Relaxed point defects in MgB7 (Imma)

Each is one defect in a periodic cell, named by the atoms that it adds and removes. Nearby atoms may have rearranged, and its site needn't be the most stable one. Unless it was free, the lattice is the bulk crystal's, which may come from another functional.

One interstitial N atom (B112Mg16N, charge -1), loosely relaxed in r2SCAN:
129
Lattice="-5.9571 0 -8.0997 -5.9571 0 8.0997 0 10.4362 0" pbc="T T T"
B -5.965 6.948 -7.866
B -5.965 8.707 -7.865
B -6.879 5.808 -6.759
B -5.014 5.861 -6.773
B -6.88 9.845 -6.762
B -5.015 9.792 -6.774
B -5.924 0.886 -6.679
B -5.923 4.33 -6.68
Mg -7.382 2.608 -6.154
B -7.957 5.59 -5.362
B -7.959 10.062 -5.364
Mg -6.602 7.825 -5.159
B -5.914 1.551 -4.986
B -5.914 3.664 -4.982
B -4.432 0.827 -4.422
B -7.446 0.968 -4.375
B -7.444 4.25 -4.372
B -4.432 4.389 -4.419
B -2.962 1.738 -3.85
B -8.938 1.782 -3.752
B -2.96 3.479 -3.848
B -8.938 3.435 -3.749
B -7.439 5.878 -3.681
B -4.438 6.022 -3.704
B -4.437 9.627 -3.704
B -7.441 9.774 -3.683
B -5.953 6.655 -3.148
B -5.955 8.997 -3.148
Mg -5.979 2.604 -2.937
B -9.863 0.691 -2.705
B -7.986 0.72 -2.696
B -3.896 0.667 -2.74
B -2.033 0.668 -2.737
B -9.864 4.525 -2.704
B -7.985 4.497 -2.695
B -3.894 4.548 -2.738
B -2.033 4.549 -2.736
B -8.915 9.604 -2.651
B -8.915 6.046 -2.648
B -2.966 6.071 -2.632
B -2.967 9.579 -2.636
Mg -7.433 7.827 -2.061
Mg -4.457 7.826 -2.08
B -5.948 6.082 -1.424
B -5.947 9.573 -1.428
B -6.868 0.67 -1.309
B -5.017 0.667 -1.33
B -6.869 4.546 -1.307
B -5.017 4.549 -1.328
Mg -2.929 2.612 -1.162
Mg -8.895 2.611 -1.127
B -2.967 6.685 -0.953
B -2.967 8.967 -0.952
B -8.919 6.7 -0.942
B -8.919 8.953 -0.941
B -10.438 6.036 -0.363
B -7.409 6.04 -0.358
B -4.475 6.023 -0.367
B -1.461 6.024 -0.355
B -10.437 9.62 -0.362
B -7.41 9.615 -0.358
B -4.472 9.631 -0.367
B -1.463 9.63 -0.356
B -5.943 1.737 -0.204
B -5.944 3.479 -0.203
B -5.929 6.95 0.221
B -5.928 8.705 0.221
B -4.465 0.831 0.346
B -1.458 0.833 0.345
B -4.467 4.384 0.349
B -1.456 4.383 0.348
B -10.426 0.818 0.351
B -7.409 0.812 0.362
B -10.428 4.398 0.353
B -7.408 4.404 0.364
B -8.916 1.468 0.918
B -2.965 1.54 0.904
B -8.917 3.749 0.921
B -2.965 3.678 0.907
Mg -3.152 7.824 1.049
Mg -9.152 7.824 1.119
B -4.998 5.831 1.333
B -6.868 5.872 1.326
B -6.866 9.781 1.325
B -4.997 9.822 1.331
B -5.951 0.874 1.428
B -5.953 4.342 1.427
Mg -10.379 2.608 2.006
Mg -7.455 2.608 2.012
Mg -4.505 2.608 1.953
B -8.917 0.866 2.622
B -8.917 4.351 2.62
B -2.971 1.039 2.661
B -2.971 4.178 2.66
B -3.911 5.645 2.734
B -9.849 5.867 2.72
B -7.99 5.872 2.724
B -9.85 9.784 2.718
B -7.99 9.779 2.722
B -3.909 10.007 2.732
Mg -5.93 7.829 2.933
N -2.748 7.824 3.014
B -5.965 1.532 3.116
B -5.966 3.682 3.119
B -7.452 0.827 3.684
B -4.444 0.927 3.713
B -4.446 4.289 3.716
B -7.45 4.39 3.686
B -2.935 6.615 3.737
B -2.935 9.033 3.736
B -8.929 6.949 3.835
B -8.929 8.701 3.835
B -4.436 5.939 4.396
B -7.455 6.024 4.403
B -7.457 9.626 4.402
B -4.433 9.711 4.396
B -5.936 6.669 4.964
B -5.937 8.985 4.965
Mg -5.836 2.605 5.156
Mg -4.431 7.827 6.017
Mg -7.424 7.827 6.061
B -5.943 6.086 6.682
B -5.943 9.57 6.678
B -6.868 0.665 6.769
B -5.018 0.665 6.78
B -6.868 4.553 6.771
B -5.019 4.552 6.782
B -5.935 1.74 7.882
B -5.934 3.477 7.883

One interstitial N atom (B112Mg16N, charge -2, atomic moments summing to 0.5 μB), loosely relaxed in r2SCAN:
129
Lattice="-5.9571 0 -8.0997 -5.9571 0 8.0997 0 10.4362 0" pbc="T T T"
B -6.001 6.97 -7.919
B -6.054 8.697 -7.932
B -6.892 5.893 -6.788
B -5.048 5.919 -6.785
B -5.262 9.711 -6.76
B -6.009 0.867 -6.668
B -5.947 4.368 -6.691
B -4.219 9.598 -5.4
Mg -5.899 7.795 -5.159
B -5.969 1.537 -4.995
B -5.939 3.722 -5.017
B -7.47 0.847 -4.408
B -4.495 0.874 -4.366
B -7.458 4.411 -4.424
B -4.443 4.4 -4.439
B -2.976 3.487 -3.859
B -2.975 1.747 -3.804
B -8.938 1.755 -3.831
B -8.937 3.497 -3.845
B -7.465 6.04 -3.701
B -4.451 6.028 -3.695
B -7.463 9.637 -3.69
B -4.456 9.673 -3.689
B -5.956 6.7 -3.12
B -5.956 8.98 -3.118
Mg -5.879 2.625 -2.97
B -9.87 0.673 -2.715
B -8.008 0.674 -2.715
B -3.928 0.712 -2.715
B -2.038 0.718 -2.708
B -3.912 4.543 -2.742
B -2.049 4.542 -2.739
B -9.868 4.567 -2.735
B -8.006 4.566 -2.735
B -2.977 9.583 -2.656
B -8.937 6.09 -2.63
B -2.979 6.063 -2.62
B -8.94 9.589 -2.615
Mg -4.446 7.834 -2.067
Mg -1.513 7.833 -2.056
Mg -7.444 7.839 -2.044
B -5.955 6.099 -1.432
B -5.932 9.572 -1.436
B -6.875 0.647 -1.313
B -5.021 0.682 -1.326
B -6.883 4.577 -1.335
B -5.033 4.556 -1.332
Mg -2.963 2.598 -1.128
B -2.981 8.997 -0.984
Mg -8.947 2.454 -0.891
B -8.936 6.736 -0.938
B -2.982 6.683 -0.947
B -8.937 8.943 -0.912
B -4.482 6.033 -0.375
B -1.48 6.038 -0.376
B -10.462 6.076 -0.372
B -7.415 6.079 -0.368
B -10.511 9.582 -0.353
B -4.443 9.648 -0.398
B -1.519 9.647 -0.398
B -7.369 9.577 -0.347
B -5.96 1.742 -0.201
B -5.97 3.499 -0.209
B -5.917 6.969 0.184
B -5.867 8.697 0.173
B -4.461 0.848 0.341
B -1.498 0.846 0.347
B -4.493 4.404 0.345
B -1.467 4.409 0.346
B -10.437 4.453 0.345
B -7.439 4.457 0.346
B -10.521 0.732 0.38
B -7.357 0.729 0.377
B -2.982 1.52 0.933
B -2.98 3.748 0.92
B -8.938 3.902 0.899
B -8.939 0.903 1.068
Mg -9.06 7.864 1.147
Mg -3.012 7.872 1.055
B -6.869 5.92 1.314
B -5.026 5.891 1.313
B -6.657 9.719 1.337
B -4.92 9.793 1.28
B -1.041 9.789 1.281
B -5.907 0.867 1.43
B -5.97 4.369 1.41
Mg -10.359 2.575 1.89
Mg -7.514 2.576 1.887
Mg -4.467 2.637 2.018
Mg -1.493 2.636 2.015
N -8.938 10.043 1.977
B -2.98 0.893 2.639
B -8.939 4.364 2.591
B -2.979 4.369 2.617
B -8.937 0.965 2.737
B -9.871 5.903 2.723
B -8.006 5.908 2.723
B -3.903 5.895 2.715
B -2.055 5.894 2.715
B -7.689 9.663 2.712
B -3.889 9.796 2.731
B -2.072 9.796 2.732
Mg -6.059 7.796 2.941
B -5.947 1.539 3.104
B -5.978 3.725 3.087
B -4.45 0.849 3.693
B -7.42 0.858 3.728
B -7.474 4.407 3.66
B -4.459 4.411 3.677
B -2.98 6.969 3.833
B -2.982 8.719 3.847
B -8.942 6.949 3.878
B -8.953 8.672 3.902
B -7.47 6.034 4.407
B -4.452 6.04 4.399
B -4.459 9.639 4.409
B -7.473 9.654 4.414
B -5.962 6.702 4.978
B -5.965 8.973 4.982
Mg -6.09 2.624 5.129
Mg -4.47 7.839 6.05
B -5.964 6.101 6.666
B -5.988 9.572 6.662
B -5.042 0.649 6.788
B -6.899 0.686 6.774
B -6.884 4.558 6.767
B -5.034 4.577 6.763
B -5.96 1.742 7.901
B -5.95 3.499 7.889

One interstitial N atom (B224Mg32N, charge +1), relaxed in r2SCAN:
257
Lattice="0 -10.4362 8.0997 0 10.4362 8.0997 -11.9142 0 8.0997" pbc="T T T"
B -0.924 -0.67 1.304
B 0 0.864 1.369
B -2.059 -0.708 2.715
Mg -0.001 -2.65 2.941
N 0 2.609 3.644
B -1.541 0.692 3.697
B -4.436 0.816 3.687
B -2.995 -1.76 3.85
B -2.94 1.724 4.239
B -1.514 -0.878 4.419
B -4.448 -0.817 4.41
B 0.001 -3.734 4.981
B 0.001 -1.534 4.987
B -2.042 0.634 5.375
B -3.891 0.663 5.368
B -2.042 4.585 5.375
B -2.981 -4.361 5.473
B -2.985 -0.881 5.48
Mg -4.473 -2.615 6.074
Mg -1.494 -2.627 6.087
B 0.001 -4.362 6.657
B -5.953 -0.858 6.671
B -0.001 -0.888 6.676
B 0 6.106 6.675
B -0.927 -5.883 6.759
B -0.931 0.63 6.782
B -6.881 0.669 6.775
B -5.023 0.666 6.775
B -0.931 4.588 6.783
Mg -3.062 2.609 7.009
B -2.984 -3.747 7.163
B -2.984 -1.488 7.166
B -4.488 -4.408 7.735
B -1.473 -4.405 7.725
B -7.424 -0.81 7.736
B -4.485 -0.816 7.737
B -1.473 -0.831 7.743
B -4.485 6.033 7.738
B -1.474 6.049 7.743
B 0.001 -8.7 7.869
B 0.001 -6.954 7.87
B -5.955 1.736 7.9
B -5.955 3.482 7.9
B -5.957 -3.483 8.295
B 0 -3.487 8.283
B -5.956 -1.735 8.296
B 0 -1.746 8.301
B 0 6.964 8.3
B 0.001 8.706 8.284
B -1.471 -6.033 8.443
B -10.442 0.815 8.442
B -4.484 -6.035 8.462
B -7.428 0.817 8.461
B -4.486 0.813 8.461
B -1.475 0.804 8.461
B -4.485 4.404 8.461
B -1.475 4.414 8.462
B -2.969 -8.96 9.035
B -2.97 -6.694 9.036
B -8.943 1.474 9.034
B -2.977 1.475 9.033
B -8.943 3.744 9.036
B -2.978 3.743 9.034
Mg -8.917 -2.615 9.194
Mg -2.995 -2.601 9.193
Mg -2.994 7.819 9.193
B -6.881 -4.553 9.422
B -5.032 -4.553 9.419
B -0.924 -4.547 9.404
B -10.989 -0.67 9.404
B -6.881 -0.665 9.42
B -5.03 -0.664 9.421
B -0.929 -0.671 9.424
B -6.88 5.884 9.42
B -5.03 5.882 9.421
B -0.929 5.89 9.424
B -5.953 -6.082 9.528
B 0 -6.081 9.47
B -5.958 0.863 9.525
B -5.959 4.355 9.526
B 0.001 4.361 9.526
Mg -4.456 -7.827 10.128
Mg -1.455 -7.826 10.112
Mg -10.459 2.608 10.107
Mg -7.455 2.609 10.123
Mg -4.472 2.609 10.12
Mg -1.493 2.609 10.127
B -2.964 -9.59 10.713
B -2.966 -6.064 10.714
B -8.947 0.846 10.713
B -2.981 0.864 10.719
B -8.948 4.372 10.714
B -2.982 4.354 10.72
B -9.857 -4.555 10.827
B -8.003 -4.557 10.826
B -3.911 -4.543 10.823
B -2.059 -4.51 10.814
B -9.853 -0.709 10.815
B -8.003 -0.675 10.823
B -3.909 -0.66 10.826
B -2.056 -0.663 10.827
B -8.002 5.893 10.823
B -3.91 5.878 10.825
B -2.056 5.881 10.826
B -3.91 9.761 10.823
Mg 0.001 -2.568 11.042
Mg -5.954 -2.608 11.059
Mg -5.954 7.827 11.057
B -5.946 -8.958 11.213
B -5.947 -6.695 11.214
B -11.913 1.279 11.198
B -5.966 1.477 11.209
B -5.966 3.741 11.211
B 0.001 3.744 11.208
B -11.913 3.941 11.199
B -10.402 -6.034 11.783
B -7.458 -6.035 11.787
B -4.436 -6.033 11.787
B -1.543 -5.911 11.798
B -10.371 0.691 11.796
B -7.476 0.815 11.787
B -4.454 0.817 11.785
B -1.509 0.816 11.782
B -7.476 4.402 11.787
B -4.453 4.4 11.785
B -1.509 4.402 11.782
B -10.372 4.528 11.796
B -8.924 -3.494 11.95
B -2.995 -3.458 11.95
B -2.988 -1.724 11.95
B -2.988 6.941 11.949
B -8.918 6.978 11.95
B -8.918 -1.76 11.951
B -8.931 -6.954 12.344
B -2.941 -6.942 12.339
B -8.972 1.724 12.339
B -2.98 1.737 12.343
B -8.972 3.494 12.34
B -2.98 3.481 12.343
B -10.403 -4.405 12.508
B -7.46 -4.409 12.51
B -4.447 -4.4 12.509
B -1.515 -4.341 12.518
B -10.398 -0.879 12.518
B -7.465 -0.818 12.51
B -4.452 -0.808 12.51
B -1.509 -0.812 12.508
B -7.465 6.035 12.51
B -4.452 6.025 12.51
B -1.509 6.03 12.508
B -10.398 6.098 12.518
B -5.956 -3.745 13.083
B 0.001 -3.684 13.086
B -5.956 -1.473 13.085
B 0 -1.484 13.082
B -5.956 6.687 13.083
B -5.956 8.967 13.083
Mg -5.995 -7.827 13.24
Mg -5.857 2.608 13.229
B -8.006 -9.766 13.47
B -9.861 -5.885 13.465
B -8.005 -5.887 13.47
B -3.892 -5.88 13.468
B -9.869 0.632 13.475
B -8.021 0.662 13.467
B -3.906 0.669 13.469
B -2.052 0.668 13.464
B -3.906 4.548 13.469
B -9.87 4.586 13.476
B -8.022 4.555 13.467
B -2.052 4.55 13.464
B -8.93 -4.36 13.573
B -2.985 -4.337 13.579
B -8.928 -0.882 13.581
B -2.982 -0.858 13.574
B -8.927 6.099 13.58
B -8.932 9.579 13.574
Mg -11.815 2.609 13.731
Mg -10.419 -2.628 14.186
Mg -7.439 -2.615 14.177
Mg -4.473 -2.603 14.176
Mg -1.494 -2.59 14.187
Mg -10.42 7.846 14.186
Mg -7.439 7.833 14.174
B -5.953 -4.359 14.77
B -5.959 -0.859 14.771
B 0 -0.856 14.757
B -5.958 6.077 14.77
B -10.985 -5.883 14.859
B -6.881 -5.887 14.876
B -5.024 -5.884 14.876
B -10.982 0.625 14.885
B -6.886 0.665 14.876
B -5.03 0.669 14.876
B -0.927 0.665 14.858
B -5.031 4.549 14.877
B -10.982 4.593 14.886
B -6.886 4.553 14.876
Mg -8.932 -7.826 15.102
Mg -8.699 2.61 15.127
Mg -2.961 2.609 15.106
B -8.928 -3.747 15.263
B -2.982 -3.73 15.264
B -8.93 -1.488 15.266
B -2.985 -1.47 15.264
B -8.929 6.707 15.265
B -8.929 8.965 15.264
B -10.441 -4.405 15.825
B -7.425 -4.408 15.836
B -10.439 -0.831 15.843
B -7.426 -0.817 15.839
B -4.487 -0.81 15.836
B -1.472 -0.813 15.825
B -10.44 6.049 15.843
B -7.427 6.036 15.837
B -10.441 9.623 15.825
B -11.912 1.718 16.005
B -5.956 1.736 16.001
B -11.912 3.499 16.006
B -5.956 3.482 16.001
B -5.955 -3.483 16.395
B -5.956 -1.735 16.396
B -10.442 -6.033 16.542
B -1.471 0.815 16.542
B -7.427 -6.034 16.561
B -10.436 0.803 16.563
B -7.424 0.811 16.565
B -4.484 0.817 16.562
B -10.436 4.415 16.563
B -7.424 4.408 16.565
B -8.934 1.473 17.134
B -8.935 3.746 17.135
Mg -8.918 -2.604 17.294
B -10.989 -4.547 17.503
B -10.985 -0.672 17.524
B -6.881 -0.665 17.522
B -5.031 -0.665 17.52
B -10.985 5.89 17.524
B -11.913 0.857 17.625
B -5.952 0.864 17.627
Mg -10.421 2.609 18.224
Mg -7.446 2.609 18.234
B -8.93 0.863 18.82
B -8.931 4.355 18.821
B -9.853 -4.509 18.914
B -9.857 -0.664 18.927
B -8.002 -0.661 18.926
B -11.913 1.474 19.306
B -10.403 0.816 19.882
B -7.458 0.818 19.886
B -8.924 -1.724 20.051
B -8.932 1.738 20.443
B -10.404 -0.812 20.608
B -7.46 -0.808 20.611
Mg -11.908 2.609 21.332
B -9.86 0.668 21.564
B -10.985 0.665 22.958

One interstitial Fe atom (B112FeMg16, charge +2, atomic moments summing to 3.5 μB), loosely relaxed in r2SCAN:
129
Lattice="-5.9571 0 -8.0997 -5.9571 0 8.0997 0 10.4362 0" pbc="T T T"
B -5.963 6.958 -7.897
B -5.995 8.7 -7.9
B -6.89 5.887 -6.779
B -5.034 5.873 -6.775
B -6.919 9.777 -6.781
B -5.097 9.783 -6.778
B -5.984 0.881 -6.678
B -5.964 4.358 -6.673
Mg -4.486 2.636 -6.047
B -3.939 9.764 -5.325
Mg -6.04 7.799 -5.142
B -5.964 1.475 -4.988
B -5.967 3.755 -4.983
B -7.469 0.816 -4.413
B -4.453 0.828 -4.403
B -7.47 4.407 -4.414
B -4.454 4.398 -4.399
B -8.937 3.487 -3.85
B -8.937 1.743 -3.845
B -2.98 1.75 -3.824
B -2.98 3.481 -3.834
B -7.463 6.03 -3.694
B -4.45 6.025 -3.678
B -7.465 9.624 -3.684
B -4.455 9.621 -3.676
B -5.951 6.684 -3.116
B -5.955 8.958 -3.119
Mg -5.918 2.625 -2.962
B -9.871 0.674 -2.726
B -8.002 0.674 -2.726
B -3.901 0.676 -2.723
B -2.059 0.676 -2.723
B -9.868 4.558 -2.735
B -8.007 4.558 -2.735
B -3.909 4.55 -2.718
B -2.051 4.55 -2.718
B -8.937 6.077 -2.642
B -2.98 6.072 -2.614
B -8.937 9.59 -2.625
B -2.98 9.574 -2.618
Mg -7.442 7.809 -2.067
Mg -4.461 7.817 -2.033
Mg -1.5 7.817 -2.033
B -5.934 9.575 -1.451
B -6.853 0.689 -1.351
B -5.955 6.083 -1.426
B -5.014 0.676 -1.329
B -6.887 4.555 -1.325
B -5.029 4.557 -1.319
Mg -8.936 2.727 -1.172
Mg -2.979 2.634 -1.092
B -8.937 6.672 -0.973
B -2.98 6.693 -0.936
B -8.937 8.908 -0.935
B -2.98 8.958 -0.938
B -10.456 6.03 -0.37
B -7.419 6.03 -0.37
B -4.488 6.036 -0.363
B -1.472 6.036 -0.363
B -10.522 9.627 -0.411
B -7.353 9.627 -0.411
B -4.472 9.623 -0.368
B -1.488 9.623 -0.368
B -5.927 1.757 -0.217
B -5.95 3.489 -0.205
B -5.955 6.958 0.202
B -5.923 8.7 0.2
B -10.503 0.863 0.329
B -7.371 0.864 0.329
B -4.471 0.825 0.357
B -1.489 0.825 0.357
B -10.457 4.394 0.36
B -7.418 4.394 0.36
B -4.487 4.408 0.365
B -1.474 4.408 0.365
B -8.937 1.54 0.912
B -2.98 1.488 0.937
B -8.937 3.751 0.946
B -2.98 3.751 0.939
Fe -8.937 9.89 0.887
Mg -8.938 7.33 1.141
Mg -2.979 7.812 1.087
B -6.884 5.873 1.325
B -5.028 5.887 1.321
B -6.82 9.783 1.322
B -4.998 9.777 1.319
B -5.933 0.881 1.422
B -5.953 4.358 1.426
Mg -4.459 2.619 2.037
Mg -1.501 2.619 2.037
Mg -7.431 2.636 2.052
B -2.98 0.866 2.628
B -8.937 4.345 2.642
B -2.98 4.364 2.618
B -8.937 0.878 2.651
B -3.908 5.887 2.726
B -2.052 5.887 2.726
B -3.902 9.773 2.734
B -2.058 9.773 2.734
B -9.875 5.856 2.753
B -8 5.856 2.753
B -7.978 9.763 2.775
Mg -5.875 7.799 2.958
B -5.954 1.474 3.112
B -5.951 3.755 3.117
B -7.464 0.828 3.697
B -4.448 0.816 3.687
B -7.463 4.398 3.701
B -4.448 4.407 3.686
B -2.98 6.956 3.846
B -8.937 6.945 3.861
B -8.937 8.692 3.886
B -2.98 8.699 3.856
B -7.468 6.025 4.421
B -4.454 6.03 4.406
B -7.462 9.621 4.424
B -4.452 9.624 4.416
B -5.966 6.684 4.984
B -5.963 8.958 4.981
Mg -5.997 2.625 5.138
Mg -4.476 7.809 6.033
B -5.983 9.575 6.648
B -5.064 0.688 6.748
B -5.962 6.083 6.674
B -6.903 0.676 6.771
B -6.889 4.557 6.78
B -5.031 4.555 6.775
B -5.99 1.757 7.883
B -5.967 3.489 7.895

One interstitial Fe atom (B112FeMg16, charge +4, atomic moments summing to 3.5 μB), loosely relaxed in r2SCAN:
129
Lattice="-5.9571 0 -8.0997 -5.9571 0 8.0997 0 10.4362 0" pbc="T T T"
B -5.96 6.954 -7.897
B -5.991 8.694 -7.901
B -6.891 5.885 -6.781
B -5.029 5.866 -6.775
B -6.923 9.768 -6.785
B -5.087 9.77 -6.779
B -5.984 0.882 -6.683
B -5.967 4.355 -6.681
Mg -4.504 2.648 -6.032
B -3.957 9.759 -5.332
Mg -6.082 7.749 -5.156
B -5.968 1.454 -4.992
B -5.971 3.782 -4.983
B -7.472 0.812 -4.412
B -4.459 0.834 -4.398
B -7.473 4.415 -4.413
B -4.456 4.399 -4.394
B -8.937 3.493 -3.852
B -8.937 1.747 -3.845
B -2.98 1.749 -3.832
B -2.98 3.478 -3.84
B -7.463 6.036 -3.689
B -4.449 6.027 -3.674
B -7.464 9.62 -3.671
B -4.453 9.618 -3.664
B -5.952 6.692 -3.117
B -5.956 8.942 -3.129
Mg -5.925 2.65 -2.962
B -9.874 0.681 -2.723
B -8 0.681 -2.723
B -3.903 0.677 -2.726
B -2.057 0.677 -2.726
B -3.91 4.547 -2.717
B -2.05 4.547 -2.717
B -9.869 4.567 -2.735
B -8.005 4.567 -2.735
B -8.937 6.086 -2.643
B -2.98 6.07 -2.616
B -8.937 9.609 -2.618
B -2.98 9.578 -2.62
Mg -7.438 7.804 -2.06
Mg -4.462 7.809 -2.026
Mg -1.498 7.809 -2.026
B -5.932 9.581 -1.453
B -6.852 0.696 -1.358
B -5.954 6.078 -1.424
B -5.012 0.679 -1.332
B -6.886 4.553 -1.33
B -5.027 4.553 -1.321
Mg -8.937 2.764 -1.244
Mg -2.98 2.654 -1.076
B -8.937 6.679 -0.952
B -2.98 6.686 -0.932
B -8.937 8.896 -0.877
B -2.98 8.955 -0.934
B -10.455 6.024 -0.37
B -7.419 6.024 -0.37
B -4.489 6.032 -0.365
B -1.471 6.032 -0.365
B -10.511 9.623 -0.424
B -7.363 9.623 -0.424
B -4.479 9.62 -0.38
B -1.481 9.62 -0.38
B -5.922 1.759 -0.219
B -5.948 3.487 -0.207
B -5.957 6.954 0.202
B -5.926 8.695 0.199
B -10.509 0.873 0.32
B -7.365 0.874 0.32
B -4.472 0.828 0.354
B -1.488 0.828 0.354
B -10.462 4.385 0.354
B -7.413 4.386 0.354
B -4.486 4.405 0.365
B -1.474 4.405 0.365
B -2.98 1.474 0.939
B -8.937 1.564 0.897
B -8.937 3.738 0.93
B -2.98 3.763 0.946
Fe -8.937 9.993 0.899
Mg -2.98 7.778 1.092
Mg -8.937 7.313 1.168
B -6.888 5.866 1.324
B -5.026 5.885 1.319
B -6.83 9.77 1.321
B -4.995 9.768 1.315
B -5.933 0.882 1.416
B -5.95 4.355 1.418
Mg -4.455 2.622 2.046
Mg -1.505 2.622 2.046
Mg -7.413 2.648 2.068
B -2.98 0.862 2.634
B -2.98 4.372 2.62
B -8.937 0.873 2.663
B -8.937 4.342 2.653
B -3.91 5.893 2.728
B -2.05 5.893 2.728
B -3.908 9.765 2.739
B -2.052 9.765 2.739
B -9.877 5.853 2.755
B -7.997 5.853 2.755
B -7.96 9.759 2.767
Mg -5.835 7.75 2.943
B -5.949 1.454 3.108
B -5.946 3.782 3.116
B -7.458 0.834 3.702
B -4.445 0.812 3.688
B -7.461 4.399 3.705
B -4.444 4.415 3.687
B -8.937 6.941 3.858
B -2.98 6.962 3.851
B -8.937 8.685 3.874
B -2.98 8.695 3.861
B -7.468 6.027 4.426
B -4.454 6.036 4.411
B -7.464 9.618 4.435
B -4.453 9.62 4.428
B -5.965 6.692 4.983
B -5.961 8.943 4.971
Mg -5.992 2.65 5.137
Mg -4.479 7.804 6.039
B -5.985 9.58 6.646
B -5.065 0.696 6.742
B -5.963 6.077 6.676
B -6.905 0.678 6.768
B -6.89 4.553 6.779
B -5.031 4.553 6.77
B -5.995 1.759 7.88
B -5.969 3.487 7.893

One interstitial Fe atom (B112FeMg16, charge +1, atomic moments summing to 2.6 μB), loosely relaxed in r2SCAN:
129
Lattice="-5.9571 0 -8.0997 -5.9571 0 8.0997 0 10.4362 0" pbc="T T T"
B -5.965 6.959 -7.902
B -5.993 8.702 -7.905
B -6.889 5.887 -6.78
B -5.035 5.874 -6.778
B -6.903 9.776 -6.78
B -5.08 9.776 -6.782
B -5.975 0.878 -6.675
B -5.965 4.356 -6.673
Mg -4.487 2.629 -6.053
B -3.936 9.763 -5.332
Mg -6.015 7.834 -5.146
B -5.965 1.477 -4.985
B -5.967 3.751 -4.978
B -7.471 0.819 -4.414
B -4.453 0.83 -4.403
B -7.469 4.409 -4.414
B -4.455 4.397 -4.398
B -8.937 3.487 -3.85
B -8.937 1.741 -3.847
B -2.98 1.746 -3.825
B -2.98 3.48 -3.834
B -7.463 6.034 -3.694
B -4.449 6.027 -3.678
B -7.465 9.626 -3.689
B -4.455 9.625 -3.681
B -5.951 6.689 -3.118
B -5.956 8.966 -3.117
Mg -5.923 2.594 -2.956
B -9.871 0.671 -2.726
B -8.004 0.671 -2.726
B -3.902 0.678 -2.722
B -2.058 0.678 -2.722
B -3.908 4.55 -2.719
B -2.052 4.549 -2.719
B -9.867 4.559 -2.735
B -8.008 4.559 -2.735
B -8.937 6.08 -2.64
B -2.98 6.074 -2.614
B -8.937 9.581 -2.627
B -2.98 9.576 -2.622
Mg -7.439 7.816 -2.062
Mg -4.463 7.828 -2.027
Mg -1.497 7.828 -2.027
B -5.954 6.083 -1.427
B -5.945 9.584 -1.448
B -6.864 0.686 -1.342
B -5.015 0.678 -1.324
B -6.885 4.553 -1.327
B -5.028 4.555 -1.32
Mg -8.936 2.692 -1.16
Mg -2.979 2.603 -1.092
B -8.937 6.676 -0.971
B -2.98 6.694 -0.937
B -8.937 8.9 -0.95
B -2.98 8.97 -0.939
B -10.456 6.028 -0.373
B -7.419 6.028 -0.373
B -4.487 6.035 -0.363
B -1.473 6.035 -0.363
B -10.495 9.607 -0.413
B -7.38 9.607 -0.413
B -4.479 9.628 -0.368
B -1.481 9.628 -0.369
B -5.941 1.751 -0.214
B -5.95 3.486 -0.204
B -5.952 6.959 0.198
B -5.924 8.702 0.195
B -10.473 0.86 0.346
B -7.401 0.86 0.346
B -4.48 0.828 0.36
B -1.48 0.828 0.359
B -10.457 4.395 0.358
B -7.417 4.395 0.358
B -4.486 4.406 0.364
B -1.474 4.406 0.364
B -8.937 1.548 0.929
B -2.98 1.485 0.937
B -2.98 3.746 0.937
B -8.937 3.765 0.943
Fe -8.937 9.878 0.907
Mg -8.936 7.335 1.135
Mg -2.977 7.835 1.087
B -6.882 5.874 1.322
B -5.028 5.887 1.32
B -6.838 9.776 1.318
B -5.015 9.776 1.32
B -5.943 0.878 1.425
B -5.953 4.356 1.427
Mg -7.431 2.629 2.047
Mg -4.463 2.615 2.033
Mg -1.497 2.615 2.034
B -8.937 0.885 2.642
B -2.98 0.87 2.626
B -8.937 4.344 2.643
B -2.98 4.364 2.618
B -3.908 5.889 2.725
B -2.053 5.889 2.725
B -3.904 9.776 2.73
B -2.056 9.776 2.73
B -9.874 5.857 2.753
B -8 5.857 2.753
B -7.982 9.763 2.768
Mg -5.898 7.835 2.954
B -5.952 1.477 3.115
B -5.95 3.751 3.121
B -7.464 0.83 3.696
B -4.446 0.819 3.686
B -7.462 4.397 3.701
B -4.448 4.409 3.686
B -2.98 6.958 3.845
B -2.98 8.702 3.85
B -8.937 6.949 3.863
B -8.937 8.698 3.889
B -7.468 6.027 4.422
B -4.454 6.034 4.405
B -7.463 9.625 4.418
B -4.452 9.626 4.411
B -5.966 6.689 4.981
B -5.962 8.967 4.982
Mg -5.992 2.594 5.143
Mg -4.479 7.816 6.038
B -5.963 6.082 6.672
B -5.972 9.584 6.652
B -6.902 0.678 6.775
B -5.053 0.686 6.757
B -6.889 4.554 6.78
B -5.032 4.552 6.773
B -5.976 1.751 7.885
B -5.967 3.486 7.895
